Relaxed structures: F-43m SiC(110) on R-3c Ba3W2O9(11-23)

9 cells of SiC(110) on 1 of Ba3W2O9(11-23), with [1-11] along [01-1-1]; the film is strained by +1.8% and −2.4% in the plane and +0.6% along its normal. The learned potential PET-MAD placed the film on the substrate, for up to three pairs of terminations. DFT then relaxed up to 6 Å on each side of the interface, with the rest of the substrate held and the rest of the film rigid, and the same atoms of each slab alone.

The strained slab of F-43m SiC(110) alone (108 C and 108 Si atoms), relaxed in r2SCAN+rVV10:
216
Lattice="7.4355 0 0 -0.5753 16.0933 0 0 0 30.24" pbc="T T F"
C 6.444 0.595 6.614
C 3.902 2.383 6.614
C 1.359 4.171 6.614
C 6.253 5.959 6.614
C 3.71 7.747 6.614
C 1.168 9.535 6.614
C 6.061 11.323 6.614
C 3.519 13.111 6.614
C 0.976 14.899 6.614
Si 4.698 0.804 6.844
Si 2.156 2.592 6.844
Si 7.049 4.38 6.844
Si 4.507 6.168 6.844
Si 1.964 7.957 6.844
Si 6.857 9.745 6.844
Si 4.315 11.533 6.844
Si 1.772 13.321 6.844
Si 6.665 15.109 6.844
C 1.453 1.496 8.149
Si 7.031 1.521 8.109
Si 4.489 3.31 8.109
C 6.346 3.283 8.149
Si 1.946 5.098 8.108
C 3.804 5.072 8.149
C 1.262 6.86 8.149
Si 6.84 6.886 8.108
C 6.154 8.648 8.148
Si 4.297 8.674 8.108
C 3.612 10.437 8.149
Si 1.755 10.463 8.108
C 1.07 12.225 8.148
Si 6.648 12.251 8.108
Si 4.106 14.039 8.108
C 5.963 14.013 8.149
Si 1.563 15.827 8.108
C 3.42 15.801 8.149
Si 4.587 0.637 9.721
C 6.456 0.631 9.704
Si 2.044 2.425 9.721
C 3.914 2.419 9.704
C 1.371 4.207 9.704
Si 6.938 4.213 9.721
Si 4.395 6.002 9.72
C 6.265 5.995 9.704
Si 1.853 7.79 9.721
C 3.722 7.784 9.704
C 1.18 9.572 9.704
Si 6.746 9.578 9.72
Si 4.204 11.366 9.721
C 6.073 11.36 9.704
C 3.53 13.148 9.704
Si 1.661 13.153 9.721
C 0.988 14.936 9.704
Si 6.554 14.942 9.721
C 1.461 1.515 11.255
Si 7.028 1.523 11.25
Si 4.486 3.311 11.25
C 6.354 3.303 11.255
Si 1.943 5.099 11.25
C 3.812 5.092 11.255
C 1.269 6.879 11.255
Si 6.836 6.887 11.25
Si 4.294 8.675 11.25
C 6.163 8.667 11.255
Si 1.752 10.463 11.25
C 3.62 10.455 11.255
C 1.078 12.243 11.255
Si 6.645 12.251 11.25
Si 4.103 14.039 11.25
C 5.971 14.032 11.255
Si 1.56 15.827 11.25
C 3.428 15.819 11.255
Si 4.584 0.631 12.8
C 6.453 0.623 12.8
Si 2.041 2.419 12.8
C 3.911 2.411 12.8
C 1.368 4.2 12.8
Si 6.934 4.207 12.8
Si 4.392 5.995 12.8
C 6.261 5.988 12.8
Si 1.849 7.784 12.8
C 3.719 7.776 12.8
C 1.176 9.564 12.8
Si 6.743 9.572 12.8
Si 4.2 11.36 12.8
C 6.069 11.352 12.8
Si 1.658 13.148 12.8
C 3.527 13.14 12.8
C 0.985 14.928 12.8
Si 6.551 14.936 12.8
C 1.464 1.517 14.347
Si 7.03 1.525 14.347
Si 4.488 3.313 14.347
C 6.357 3.305 14.347
Si 1.945 5.101 14.347
C 3.815 5.094 14.347
C 1.272 6.882 14.347
Si 6.838 6.889 14.347
Si 4.296 8.678 14.347
C 6.165 8.67 14.347
Si 1.754 10.466 14.347
C 3.623 10.458 14.347
C 1.081 12.246 14.347
Si 6.647 12.254 14.347
Si 4.104 14.042 14.347
C 5.974 14.034 14.347
Si 1.562 15.83 14.347
C 3.431 15.822 14.347
Si 4.584 0.631 15.894
C 6.453 0.623 15.894
Si 2.041 2.419 15.894
C 3.911 2.411 15.894
C 1.368 4.2 15.894
Si 6.934 4.207 15.894
Si 4.392 5.995 15.894
C 6.261 5.988 15.894
Si 1.849 7.784 15.894
C 3.719 7.776 15.894
C 1.176 9.564 15.894
Si 6.743 9.572 15.894
Si 4.2 11.36 15.894
C 6.069 11.352 15.894
Si 1.658 13.148 15.894
C 3.527 13.14 15.894
C 0.985 14.928 15.894
Si 6.551 14.936 15.894
C 1.464 1.517 17.441
Si 7.03 1.525 17.441
Si 4.488 3.313 17.441
C 6.357 3.305 17.441
Si 1.945 5.101 17.441
C 3.815 5.094 17.441
C 1.272 6.882 17.441
Si 6.838 6.889 17.441
Si 4.296 8.678 17.441
C 6.165 8.67 17.441
Si 1.754 10.466 17.441
C 3.623 10.458 17.441
C 1.081 12.246 17.441
Si 6.647 12.254 17.441
Si 4.104 14.042 17.441
C 5.974 14.034 17.441
Si 1.562 15.83 17.441
C 3.431 15.822 17.441
Si 4.582 0.629 18.986
C 6.451 0.62 18.982
Si 2.04 2.417 18.986
C 3.909 2.408 18.982
C 1.367 4.196 18.982
Si 6.933 4.205 18.986
Si 4.391 5.994 18.986
C 6.26 5.984 18.982
Si 1.848 7.782 18.986
C 3.717 7.772 18.982
C 1.175 9.56 18.982
Si 6.741 9.57 18.986
C 6.068 11.348 18.982
Si 4.199 11.358 18.986
Si 1.656 13.146 18.986
C 3.525 13.136 18.982
C 0.983 14.925 18.982
Si 6.549 14.934 18.986
C 1.467 1.519 20.535
Si 7.032 1.526 20.508
Si 4.489 3.315 20.508
C 6.36 3.307 20.535
Si 1.947 5.103 20.508
C 3.817 5.095 20.535
C 1.275 6.883 20.535
Si 6.84 6.891 20.508
Si 4.298 8.679 20.508
C 6.168 8.671 20.535
Si 1.755 10.467 20.508
C 3.626 10.459 20.535
C 1.083 12.248 20.535
Si 6.648 12.255 20.508
Si 4.106 14.043 20.508
C 5.976 14.036 20.535
Si 1.564 15.832 20.508
C 3.434 15.824 20.535
Si 4.585 0.628 22.121
C 6.44 0.599 22.084
Si 2.042 2.416 22.121
C 3.897 2.387 22.084
C 1.355 4.175 22.084
Si 6.935 4.204 22.121
Si 4.393 5.992 22.121
C 6.248 5.963 22.084
Si 1.851 7.78 22.121
C 3.705 7.751 22.084
C 1.163 9.539 22.084
Si 6.744 9.568 22.121
C 6.056 11.327 22.084
Si 4.201 11.356 22.121
Si 1.659 13.145 22.121
C 3.514 13.116 22.084
C 0.971 14.904 22.084
Si 6.552 14.933 22.121
Si 7.15 1.711 23.375
Si 4.608 3.499 23.375
Si 2.065 5.288 23.375
Si 6.958 7.076 23.375
Si 4.416 8.864 23.375
Si 1.873 10.652 23.375
Si 6.767 12.44 23.375
Si 4.224 14.228 23.375
Si 1.682 16.017 23.375
C 1.445 1.48 23.608
C 6.338 3.268 23.608
C 3.795 5.057 23.608
C 1.253 6.845 23.608
C 6.146 8.633 23.608
C 3.603 10.421 23.608
C 1.061 12.209 23.608
C 5.954 13.997 23.608
C 3.412 15.785 23.608
